Relaxed crystal structures

BaMg2Se3 (Immm), relaxed in r2SCAN+rVV10:
{"group": "Immm", "cell": {"a": 4.222, "b": 5.46, "c": 13.593}, "sites": [["Ba", "2a", 0, 0, 0], ["Mg", "4i", 0, 0, 0.31], ["Se", "2c", 0.5, 0.5, 0], ["Se", "4j", 0.5, 0, 0.1963]]}

BaMg2Se3 (Cmcm), relaxed in r2SCAN+rVV10:
{"group": "Cmcm", "cell": {"a": 4.239, "b": 14.188, "c": 10.25}, "sites": [["Ba", "4c", 0, 0.7517, 0.25], ["Mg", "4a", 0, 0, 0], ["Mg", "4c", 0, 0.4742, 0.25], ["Se", "4c", 0, 0.0724, 0.25], ["Se", "8f", 0, 0.3705, 0.0524]]}

BaMg2S3 (Immm), relaxed in r2SCAN+rVV10:
{"group": "Immm", "cell": {"a": 4.078, "b": 5.197, "c": 12.952}, "sites": [["Ba", "2a", 0, 0, 0], ["Mg", "4i", 0, 0, 0.3099], ["S", "2c", 0.5, 0.5, 0], ["S", "4j", 0.5, 0, 0.1989]]}

BaMg2S3 (Cmcm), relaxed in r2SCAN+rVV10:
{"group": "Cmcm", "cell": {"a": 4.082, "b": 13.677, "c": 9.778}, "sites": [["Ba", "4c", 0, 0.7496, 0.25], ["Mg", "4a", 0, 0, 0], ["Mg", "4c", 0, 0.4749, 0.25], ["S", "4c", 0, 0.0686, 0.25], ["S", "8f", 0, 0.3732, 0.053]]}
